Relaxed crystal structures

CsLaMnSe3 (Cmcm), relaxed in r2SCAN:
{"group": "Cmcm", "cell": {"a": 4.395, "b": 15.918, "c": 11.674}, "sites": [["Cs", "4c", 0, 0.2587, 0.25], ["La", "4a", 0, 0, 0], ["Mn", "4c", 0, 0.5371, 0.25], ["Se", "4c", 0, 0.9477, 0.25], ["Se", "8f", 0, 0.3805, 0.5681]]}
